Relaxed structures: I-42d CuGaSe2(101) on R-3m Sr2NI(0001)

3 cells of CuGaSe2(101) on 8 of Sr2NI(0001), with [11-1] along [1-100]; the film is strained by +4.8% and +2.0% in the plane and −3.0% along its normal. The learned potential PET-MAD placed the film on the substrate, for up to three pairs of terminations. DFT then relaxed up to 6 Å on each side of the interface, with the rest of the substrate held and the rest of the film rigid, and the same atoms of each slab alone.

The interface (30 Cu, 30 Ga, 24 I, 24 N, 60 Se and 48 Sr atoms), relaxed in r2SCAN+rVV10:
216
Lattice="-6.0041 -3.4665 0 8.0054 -13.8658 0 0 0 60.48" pbc="T T F"
I 5.97 -12.728 6.654
I 3.969 -9.261 6.654
I 1.967 -5.795 6.654
I -0.034 -2.328 6.654
Sr 5.945 -10.434 9.013
Sr 3.943 -6.967 9.013
Sr 1.942 -3.501 9.013
Sr -0.059 -0.034 9.013
Sr 4.046 -13.842 9.084
Sr 2.045 -10.375 9.084
Sr 0.043 -6.909 9.084
Sr -1.958 -3.442 9.084
N 2.018 -15.011 10.353
N 5.984 -15.03 10.397
N 3.982 -11.563 10.397
N 0.017 -11.544 10.353
N -1.984 -8.078 10.353
N 1.981 -8.097 10.397
N -3.986 -4.611 10.353
N -0.02 -4.63 10.397
Sr 1.988 -12.72 11.668
Sr 6.017 -12.703 11.694
Sr -0.013 -9.253 11.668
Sr 4.016 -9.236 11.694
Sr -2.015 -5.787 11.668
Sr 2.015 -5.77 11.694
Sr -4.016 -2.32 11.668
Sr 0.013 -2.304 11.694
I 4.003 -13.866 14.207
I 2.001 -10.399 14.207
I 6.004 -10.399 14.207
I 0 -6.933 14.207
I 4.003 -6.933 14.207
I -2.001 -3.466 14.207
I 2.001 -3.466 14.207
I 0 0 14.207
Sr 2.001 -15.021 16.749
Sr 0 -11.555 16.749
Sr 4.003 -11.555 16.749
Sr -2.001 -8.088 16.749
Sr 2.001 -8.088 16.749
Sr -4.003 -4.622 16.749
Sr 0 -4.622 16.749
Sr -2.001 -1.156 16.749
N 2.001 -12.71 18.063
N 6.004 -12.71 18.063
N 0 -9.244 18.063
N 4.003 -9.244 18.063
N -2.001 -5.777 18.063
N 2.001 -5.777 18.063
N -4.003 -2.311 18.063
N 0 -2.311 18.063
Sr 4.003 -13.866 19.378
Sr 2.001 -10.399 19.378
Sr 6.004 -10.399 19.378
Sr 0 -6.933 19.378
Sr 4.003 -6.933 19.378
Sr -2.001 -3.466 19.378
Sr 2.001 -3.466 19.378
Sr 0 0 19.378
I 2.001 -15.021 21.919
I 0 -11.555 21.919
I 4.003 -11.555 21.919
I -2.001 -8.088 21.919
I 2.001 -8.088 21.919
I -4.003 -4.622 21.919
I 0 -4.622 21.919
I -2.001 -1.156 21.919
Sr 2.003 -12.662 24.419
Sr 6.008 -12.698 24.413
Sr -4.01 -2.353 24.396
Sr 0.022 -2.345 24.43
Sr 0.018 -9.244 24.471
Sr 4.014 -9.204 24.458
Sr -2.03 -5.769 24.475
Sr 2.005 -5.795 24.454
N 4.019 -13.862 25.633
N 0.012 -13.79 25.707
N 3.98 -6.895 25.71
N -5.951 -3.539 25.681
N 1.987 -10.332 25.826
N 0.031 -6.944 25.828
N -2.021 -3.555 25.753
N 1.986 -3.464 25.845
Sr -1.995 -1.209 26.934
Sr 2.041 -14.938 26.959
Sr -1.987 -8.065 27.031
Sr 4.038 -11.559 27.053
Sr 0.022 -11.546 27.127
Sr 2.039 -8.051 27.122
Sr -0.005 -4.655 27.088
Sr -4.111 -4.611 27.145
I 6.209 -12.842 29.057
I 2.108 -12.752 29.409
I -2.106 -9.976 29.564
I -0.545 -2.694 29.568
Se -0.008 -6.471 30.561
Se -4.454 -2.919 30.705
Se 4.517 -9.887 30.809
Cu -4.379 -5.188 30.978
Cu 0.348 -8.643 31.077
Cu 5.193 -11.993 31.312
Cu 2.094 -6.045 31.629
Cu 0.659 -12.999 31.745
Cu -2.411 -2.453 31.766
Se -3.611 -7.067 32.084
Se 0.964 -10.525 32.211
Se 5.791 -13.968 32.352
Ga -1.316 -6.306 32.615
Ga 2.128 -16.675 32.678
Ga 3.238 -9.724 32.778
Se 1.923 -14.268 33.312
Se -1.4 -3.915 33.327
Se 3.126 -7.312 33.381
Ga 0.839 -3.139 33.948
Ga 4.13 -13.471 34.035
Ga -0.616 -10.057 34.001
Se 4.075 -11.094 34.643
Se -0.633 -7.655 34.571
Se -5.221 -4.223 34.598
Cu 0.358 -13.89 35.119
Cu -2.974 -3.499 35.128
Cu 1.595 -6.953 35.19
Se 4.914 -14.995 35.772
Se 0.245 -11.529 35.772
Se 1.579 -4.596 35.772
Cu 7.14 -14.249 36.405
Cu 2.47 -10.782 36.405
Cu -2.2 -7.316 36.405
Se 1.105 -15.332 36.948
Se 2.439 -8.399 36.948
Se -2.231 -4.932 36.948
Ga 3.363 -14.615 37.608
Ga -1.307 -11.148 37.608
Ga 0.027 -4.215 37.608
Se 3.311 -12.207 38.191
Se -1.359 -8.741 38.191
Se -0.025 -1.808 38.191
Ga 5.572 -11.472 38.796
Ga 0.902 -8.005 38.796
Ga -3.768 -4.539 38.796
Se 4.197 -16.005 39.434
Se -0.473 -12.539 39.434
Se 0.861 -5.606 39.434
Cu 1.759 -11.774 40.011
Cu -2.911 -8.308 40.011
Cu -1.576 -1.375 40.011
Se 6.414 -12.871 40.612
Se 1.744 -9.405 40.612
Se -2.926 -5.938 40.612
Cu 2.635 -15.591 41.244
Cu 3.969 -8.658 41.244
Cu -0.7 -5.191 41.244
Se 2.604 -13.207 41.787
Se -2.066 -9.741 41.787
Se -0.731 -2.808 41.787
Ga 4.862 -12.49 42.447
Ga 0.192 -9.024 42.447
Ga -4.478 -5.557 42.447
Se 4.81 -10.082 43.03
Se 0.14 -6.616 43.03
Se -4.53 -3.149 43.03
Ga 1.067 -12.814 43.635
Ga 2.401 -5.881 43.635
Ga -2.269 -2.414 43.635
Se 5.696 -13.881 44.273
Se 1.026 -10.414 44.273
Se -3.644 -6.948 44.273
Cu 1.924 -16.583 44.851
Cu 3.258 -9.65 44.851
Cu -1.411 -6.183 44.851
Se 1.909 -14.213 45.451
Se 3.243 -7.28 45.451
Se -1.427 -3.813 45.451
Cu 4.134 -13.466 46.084
Cu -0.536 -9.999 46.084
Cu 0.799 -3.067 46.084
Se 4.103 -11.082 46.626
Se -0.566 -7.616 46.626
Se -5.236 -4.149 46.626
Ga 0.357 -13.832 47.287
Ga 1.692 -6.899 47.287
Ga -2.978 -3.433 47.287
Se 4.975 -14.891 47.869
Se 0.305 -11.424 47.869
Se 1.639 -4.491 47.869
Ga 7.236 -14.156 48.475
Ga 2.566 -10.689 48.475
Ga -2.104 -7.223 48.475
Se 1.157 -15.246 49.111
Se 2.491 -8.313 49.111
Se -2.178 -4.847 49.111
Cu 3.391 -14.5 49.718
Cu -1.279 -11.033 49.718
Cu 0.056 -4.101 49.718
Se 3.368 -12.116 50.272
Se -1.301 -8.65 50.272
Se 0.033 -1.717 50.272
Cu 5.635 -11.526 50.992
Cu 0.965 -8.06 50.992
Cu -3.705 -4.593 50.992
Se 4.265 -16.022 51.408
Se -0.405 -12.555 51.408
Se 0.929 -5.622 51.408
Ga 1.844 -11.727 52.153
Ga -2.826 -8.261 52.153
Ga -1.491 -1.328 52.153
Ga 2.425 -15.187 52.67
Ga 3.76 -8.254 52.67
Ga -0.91 -4.788 52.67
Se 6.367 -12.867 52.879
Se 1.698 -9.401 52.879
Se -2.972 -5.935 52.879
Se 2.598 -13.199 53.867
Se -2.072 -9.732 53.867
Se -0.737 -2.799 53.867

The strained slab of I-42d CuGaSe2(101) alone (30 Cu, 30 Ga and 60 Se atoms), relaxed in r2SCAN+rVV10:
120
Lattice="-6.0041 -3.4665 0 8.0054 -13.8658 0 0 0 38.4" pbc="T T F"
Se 4.627 -9.879 7.617
Se -0.042 -6.412 7.617
Se -4.712 -2.946 7.617
Cu 5.237 -11.957 8.232
Cu 0.568 -8.49 8.232
Cu -4.102 -5.024 8.232
Cu 0.546 -13.081 8.898
Cu 1.881 -6.147 8.898
Cu -2.789 -2.682 8.898
Se 5.731 -14.017 9.072
Se 1.061 -10.55 9.072
Se -3.608 -7.084 9.072
Ga 2.026 -16.733 9.626
Ga 3.36 -9.8 9.626
Ga -1.309 -6.333 9.626
Se 1.935 -14.316 10.29
Se 3.27 -7.383 10.29
Se -1.4 -3.917 10.29
Ga 4.176 -13.519 10.898
Ga -0.493 -10.053 10.898
Ga 0.841 -3.12 10.898
Se 4.097 -11.144 11.551
Se -0.573 -7.678 11.551
Se -5.243 -4.211 11.551
Cu 0.35 -13.879 12.062
Cu 1.684 -6.946 12.062
Cu -2.985 -3.479 12.062
Se 4.945 -14.988 12.698
Se 0.275 -11.522 12.698
Se 1.609 -4.589 12.698
Cu 7.171 -14.241 13.331
Cu 2.501 -10.775 13.331
Cu -2.169 -7.308 13.331
Se 1.136 -15.324 13.873
Se 2.47 -8.391 13.873
Se -2.2 -4.925 13.873
Ga 3.394 -14.607 14.534
Ga -1.276 -11.141 14.534
Ga 0.058 -4.208 14.534
Se 3.341 -12.2 15.116
Se -1.329 -8.733 15.116
Se 0.006 -1.8 15.116
Ga 5.602 -11.464 15.722
Ga 0.933 -7.998 15.722
Ga -3.737 -4.532 15.722
Se 4.228 -15.998 16.359
Se -0.442 -12.531 16.359
Se 0.892 -5.598 16.359
Cu 1.79 -11.767 16.937
Cu -2.88 -8.3 16.937
Cu -1.546 -1.368 16.937
Se 6.444 -12.864 17.537
Se 1.775 -9.397 17.537
Se -2.895 -5.931 17.537
Cu 2.666 -15.583 18.17
Cu 4 -8.65 18.17
Cu -0.67 -5.184 18.17
Se 2.635 -13.2 18.712
Se -2.035 -9.733 18.712
Se -0.701 -2.8 18.712
Ga 4.893 -12.483 19.373
Ga 0.223 -9.016 19.373
Ga -4.447 -5.55 19.373
Se 4.841 -10.075 19.956
Se 0.171 -6.609 19.956
Se -4.499 -3.142 19.956
Ga 1.098 -12.806 20.561
Ga 2.432 -5.873 20.561
Ga -2.238 -2.407 20.561
Se 5.727 -13.873 21.199
Se 1.057 -10.407 21.199
Se -3.613 -6.94 21.199
Cu 1.955 -16.575 21.776
Cu 3.289 -9.642 21.776
Cu -1.381 -6.176 21.776
Se 1.939 -14.205 22.376
Se 3.274 -7.272 22.376
Se -1.396 -3.806 22.376
Cu 4.165 -13.459 23.009
Cu -0.505 -9.992 23.009
Cu 0.829 -3.059 23.009
Se 4.134 -11.075 23.552
Se -0.536 -7.609 23.552
Se -5.206 -4.142 23.552
Ga 0.388 -13.825 24.212
Ga 1.722 -6.892 24.212
Ga -2.948 -3.425 24.212
Se 5.005 -14.883 24.795
Se 0.336 -11.417 24.795
Se 1.67 -4.484 24.795
Ga 7.267 -14.148 25.4
Ga 2.597 -10.682 25.4
Ga -2.073 -7.215 25.4
Se 1.188 -15.239 26.036
Se 2.522 -8.306 26.036
Se -2.148 -4.839 26.036
Cu 3.422 -14.492 26.644
Cu -1.248 -11.026 26.644
Cu 0.086 -4.093 26.644
Se 3.399 -12.109 27.198
Se -1.271 -8.642 27.198
Se 0.063 -1.709 27.198
Cu 5.665 -11.519 27.918
Cu 0.995 -8.052 27.918
Cu -3.675 -4.586 27.918
Se -0.374 -12.548 28.334
Se 0.96 -5.615 28.334
Se -3.71 -2.149 28.334
Ga 1.875 -11.72 29.079
Ga -2.795 -8.253 29.079
Ga -1.461 -1.32 29.079
Ga 2.456 -15.18 29.595
Ga 3.79 -8.247 29.595
Ga -0.879 -4.781 29.595
Se 6.398 -12.86 29.804
Se 1.728 -9.394 29.804
Se -2.942 -5.927 29.804
Se 2.629 -13.191 30.793
Se -2.041 -9.725 30.793
Se -0.707 -2.792 30.793

The interface (30 Cu, 30 Ga, 24 I, 24 N, 60 Se and 48 Sr atoms), relaxed in r2SCAN+rVV10:
216
Lattice="-6.0041 -3.4665 0 8.0054 -13.8658 0 0 0 60.48" pbc="T T F"
I 5.97 -12.728 6.567
I 3.969 -9.261 6.567
I 1.967 -5.795 6.567
I -0.034 -2.328 6.567
Sr 5.945 -10.434 8.926
Sr 3.943 -6.967 8.926
Sr 1.942 -3.501 8.926
Sr -0.059 -0.034 8.926
Sr 4.046 -13.842 8.997
Sr 2.045 -10.375 8.997
Sr 0.043 -6.909 8.997
Sr -1.958 -3.442 8.997
N 2.018 -15.011 10.266
N 5.984 -15.03 10.31
N 3.982 -11.563 10.31
N 0.017 -11.544 10.266
N -1.984 -8.078 10.266
N 1.981 -8.097 10.31
N -3.986 -4.611 10.266
N -0.02 -4.63 10.31
Sr 1.988 -12.72 11.581
Sr 6.017 -12.703 11.607
Sr -0.013 -9.253 11.581
Sr 4.016 -9.236 11.607
Sr -2.015 -5.787 11.581
Sr 2.015 -5.77 11.607
Sr -4.016 -2.32 11.581
Sr 0.013 -2.304 11.607
I 4.003 -13.866 14.12
I 2.001 -10.399 14.12
I 6.004 -10.399 14.12
I 0 -6.933 14.12
I 4.003 -6.933 14.12
I -2.001 -3.466 14.12
I 2.001 -3.466 14.12
I 0 0 14.12
Sr 2.001 -15.021 16.662
Sr 0 -11.555 16.662
Sr 4.003 -11.555 16.662
Sr -2.001 -8.088 16.662
Sr 2.001 -8.088 16.662
Sr -4.003 -4.622 16.662
Sr 0 -4.622 16.662
Sr -2.001 -1.156 16.662
N 2.001 -12.71 17.976
N 6.004 -12.71 17.976
N 0 -9.244 17.976
N 4.003 -9.244 17.976
N -2.001 -5.777 17.976
N 2.001 -5.777 17.976
N -4.003 -2.311 17.976
N 0 -2.311 17.976
Sr 4.003 -13.866 19.291
Sr 2.001 -10.399 19.291
Sr 6.004 -10.399 19.291
Sr 0 -6.933 19.291
Sr 4.003 -6.933 19.291
Sr -2.001 -3.466 19.291
Sr 2.001 -3.466 19.291
Sr 0 0 19.291
I 2.001 -15.021 21.832
I 0 -11.555 21.832
I 4.003 -11.555 21.832
I -2.001 -8.088 21.832
I 2.001 -8.088 21.832
I -4.003 -4.622 21.832
I 0 -4.622 21.832
I -2.001 -1.156 21.832
Sr 2.009 -12.714 24.337
Sr -0.034 -9.272 24.289
Sr 3.987 -9.263 24.34
Sr 1.987 -5.792 24.31
Sr 6.03 -12.728 24.388
Sr -2.035 -5.743 24.367
Sr -3.951 -2.316 24.426
Sr 0.001 -2.282 24.427
N 0.052 -13.901 25.615
N 1.957 -10.426 25.552
N -0.062 -6.908 25.627
N 3.953 -6.884 25.562
N -1.989 -3.47 25.667
N 4.07 -13.91 25.752
N -4.023 -6.886 25.776
N -5.959 -3.477 25.797
Sr -0.024 -11.578 26.934
Sr -2.012 -8.118 26.912
Sr 1.904 -8.133 26.889
Sr 0.041 -4.673 26.927
Sr 2.01 -14.993 26.98
Sr 4.037 -11.561 26.984
Sr 6.061 -14.979 27.115
Sr -3.976 -4.601 27.112
I 3.818 -9.21 29.022
I -0.258 -9.33 29.322
I -1.557 -3.618 29.433
I 6.166 -12.352 29.488
Se 2.313 -12.437 30.61
Se 1.698 -6.329 30.59
Se -4.941 -4.372 30.678
Ga 0.164 -7.851 31.594
Ga 0.773 -13.895 31.668
Ga -0.652 -2.188 31.699
Se -2.014 -6.83 31.781
Se 5.207 -15.008 31.894
Se 4.731 -9.362 32.204
Ga 2.916 -10.939 32.46
Ga 2.289 -4.95 32.453
Ga -4.413 -2.838 32.492
Se 0.891 -9.575 33.14
Se 1.524 -15.529 33.241
Se 0.17 -3.838 33.23
Cu 5.646 -13.542 33.742
Cu -1.611 -5.441 33.698
Cu -0.906 -11.06 33.809
Se 3.04 -6.424 34.292
Se 3.66 -12.305 34.363
Se -3.603 -4.199 34.352
Cu 1.949 -13.884 34.975
Cu 1.342 -8.041 34.962
Cu 0.645 -2.263 34.992
Se -0.046 -12.588 35.529
Se -0.714 -6.825 35.5
Se -1.395 -1.044 35.516
Ga 4.228 -10.737 36.172
Ga -2.443 -8.426 36.172
Ga -3.111 -2.649 36.172
Se 2.836 -15.265 36.755
Se 2.169 -9.488 36.755
Se 1.502 -3.711 36.755
Ga 7.073 -13.39 37.361
Ga 0.402 -11.079 37.361
Ga -0.266 -5.301 37.361
Se 5.015 -12.155 37.998
Se -1.656 -9.844 37.998
Se -2.323 -4.066 37.998
Cu 3.237 -13.706 38.576
Cu 2.57 -7.928 38.576
Cu -4.101 -5.617 38.576
Se 1.192 -12.507 39.176
Se 0.525 -6.73 39.176
Se -0.142 -0.952 39.176
Cu 5.437 -10.595 39.809
Cu -1.234 -8.284 39.809
Cu -1.902 -2.506 39.809
Se 4.055 -15.154 40.351
Se 3.388 -9.376 40.351
Se -3.283 -7.065 40.351
Ga 2.305 -16.751 41.012
Ga 1.638 -10.973 41.012
Ga 0.971 -5.196 41.012
Se 6.25 -12.035 41.594
Se -0.421 -9.724 41.594
Se -1.088 -3.947 41.594
Ga 4.483 -13.626 42.2
Ga 3.816 -7.848 42.2
Ga -2.855 -5.537 42.2
Se 2.425 -12.391 42.837
Se 1.758 -6.613 42.837
Se -4.913 -4.302 42.837
Cu 0.647 -13.942 43.415
Cu -0.02 -8.164 43.415
Cu -0.687 -2.387 43.415
Se 5.274 -15.054 44.015
Se 4.607 -9.277 44.015
Se -2.064 -6.966 44.015
Cu 2.847 -10.831 44.648
Cu 2.18 -5.053 44.648
Cu -4.491 -2.742 44.648
Se 1.466 -15.39 45.19
Se 0.798 -9.612 45.19
Se 0.131 -3.835 45.19
Ga 5.72 -13.52 45.851
Ga -0.951 -11.209 45.851
Ga -1.619 -5.432 45.851
Se 3.661 -12.271 46.434
Se 2.994 -6.494 46.434
Se -3.678 -4.183 46.434
Ga 1.894 -13.862 47.039
Ga 1.226 -8.084 47.039
Ga 0.559 -2.307 47.039
Se -0.164 -12.627 47.677
Se -0.831 -6.849 47.677
Se -1.498 -1.072 47.677
Cu 4.062 -10.711 48.254
Cu -2.609 -8.4 48.254
Cu -3.276 -2.623 48.254
Se 2.684 -15.29 48.854
Se 2.017 -9.513 48.854
Se 1.35 -3.736 48.854
Cu 6.966 -13.393 49.516
Cu 0.295 -11.082 49.516
Cu -0.372 -5.305 49.516
Se 4.929 -12.162 49.999
Se -1.742 -9.851 49.999
Se -2.409 -4.074 49.999
Ga 3.223 -13.771 50.681
Ga 2.555 -7.993 50.681
Ga -4.116 -5.682 50.681
Se 1.139 -12.563 51.244
Se 0.472 -6.785 51.244
Se -0.195 -1.008 51.244
Ga 5.402 -10.727 51.933
Ga -1.269 -8.416 51.933
Ga -1.936 -2.638 51.933
Se 3.937 -15.308 52.456
Se 3.27 -9.53 52.456
Se -3.401 -7.22 52.456
Cu 1.68 -16.485 52.662
Cu 1.013 -10.707 52.662
Cu 0.345 -4.93 52.662
Cu 5.125 -13.557 53.266
Cu 4.458 -7.78 53.266
Cu -2.213 -5.469 53.266
Se 6.222 -11.716 53.934
Se -0.449 -9.405 53.934
Se -1.116 -3.627 53.934

The strained slab of I-42d CuGaSe2(101) alone (30 Cu, 30 Ga and 60 Se atoms), relaxed in r2SCAN+rVV10:
120
Lattice="-6.0041 -3.4665 0 8.0054 -13.8658 0 0 0 38.4" pbc="T T F"
Se 2.401 -12.377 7.605
Se 1.732 -6.599 7.606
Se -4.938 -4.289 7.603
Se 5.301 -15.035 8.653
Se 4.634 -9.257 8.653
Se -2.038 -6.944 8.653
Ga 0.837 -13.59 8.818
Ga 0.169 -7.813 8.818
Ga -0.497 -2.035 8.816
Ga 2.972 -10.875 9.35
Ga 2.305 -5.097 9.35
Ga -4.367 -2.787 9.348
Se 1.496 -15.497 10.066
Se 0.83 -9.719 10.066
Se 0.162 -3.942 10.066
Cu 5.671 -13.584 10.548
Cu -1 -11.272 10.549
Cu -1.667 -5.494 10.549
Se 3.718 -12.278 11.217
Se 3.05 -6.5 11.217
Se -3.621 -4.189 11.216
Cu 1.961 -13.866 11.79
Cu 1.294 -8.088 11.79
Cu 0.627 -2.311 11.79
Se -0.066 -12.613 12.373
Se -0.734 -6.835 12.373
Se -1.401 -1.058 12.373
Ga 4.22 -10.75 13.037
Ga -2.451 -8.439 13.037
Ga -3.118 -2.661 13.037
Se 2.828 -15.278 13.62
Se 2.161 -9.501 13.62
Se 1.494 -3.723 13.62
Ga 7.066 -13.402 14.225
Ga 0.394 -11.091 14.225
Ga -0.273 -5.314 14.225
Se 5.008 -12.167 14.863
Se -1.664 -9.856 14.863
Se -2.331 -4.079 14.863
Cu 3.23 -13.718 15.44
Cu 2.562 -7.941 15.44
Cu -4.109 -5.63 15.44
Se 1.185 -12.52 16.04
Se 0.518 -6.742 16.04
Se -0.149 -0.965 16.04
Cu 5.429 -10.607 16.673
Cu -1.242 -8.296 16.673
Cu -1.909 -2.519 16.673
Se 4.048 -15.166 17.216
Se 3.381 -9.389 17.216
Se -3.291 -7.078 17.216
Ga 2.298 -16.763 17.876
Ga 1.631 -10.986 17.876
Ga 0.964 -5.208 17.876
Se 6.243 -12.048 18.459
Se -0.428 -9.737 18.459
Se -1.095 -3.959 18.459
Ga 4.476 -13.638 19.064
Ga 3.809 -7.861 19.064
Ga -2.862 -5.55 19.064
Se 2.418 -12.403 19.702
Se 1.751 -6.626 19.702
Se -4.92 -4.315 19.702
Cu 0.64 -13.954 20.279
Cu -0.027 -8.177 20.279
Cu -0.694 -2.399 20.279
Se 5.266 -15.067 20.88
Se 4.599 -9.29 20.88
Se -2.072 -6.979 20.88
Cu 2.84 -10.843 21.512
Cu 2.173 -5.066 21.512
Cu -4.498 -2.755 21.512
Se 1.458 -15.402 22.055
Se 0.791 -9.625 22.055
Se 0.124 -3.848 22.055
Ga 5.713 -13.533 22.715
Ga -0.959 -11.222 22.715
Ga -1.626 -5.444 22.715
Se 3.653 -12.284 23.298
Se 2.986 -6.506 23.298
Se -3.685 -4.195 23.298
Ga 1.886 -13.874 23.903
Ga 1.219 -8.097 23.903
Ga 0.552 -2.32 23.903
Se -0.172 -12.639 24.541
Se -0.839 -6.862 24.541
Se -1.506 -1.084 24.541
Cu 4.055 -10.724 25.119
Cu -2.617 -8.413 25.119
Cu -3.284 -2.635 25.119
Se 2.677 -15.303 25.719
Se 2.01 -9.525 25.719
Se 1.343 -3.748 25.719
Cu 6.959 -13.406 26.38
Cu 0.288 -11.095 26.38
Cu -0.38 -5.317 26.38
Se 4.922 -12.175 26.864
Se -1.749 -9.864 26.864
Se -2.416 -4.086 26.864
Ga 3.215 -13.783 27.546
Ga 2.548 -8.006 27.546
Ga -4.123 -5.695 27.546
Se 1.132 -12.575 28.109
Se 0.464 -6.798 28.109
Se -0.203 -1.02 28.109
Ga 5.394 -10.739 28.798
Ga -1.277 -8.428 28.798
Ga -1.944 -2.651 28.798
Se 3.93 -15.321 29.321
Se 3.263 -9.543 29.321
Se -3.409 -7.232 29.321
Cu 1.672 -16.497 29.527
Cu 1.005 -10.72 29.527
Cu 0.338 -4.942 29.527
Cu 5.118 -13.57 30.13
Cu 4.45 -7.792 30.13
Cu -2.221 -5.482 30.13
Se 6.215 -11.729 30.798
Se -0.457 -9.418 30.798
Se -1.124 -3.64 30.798
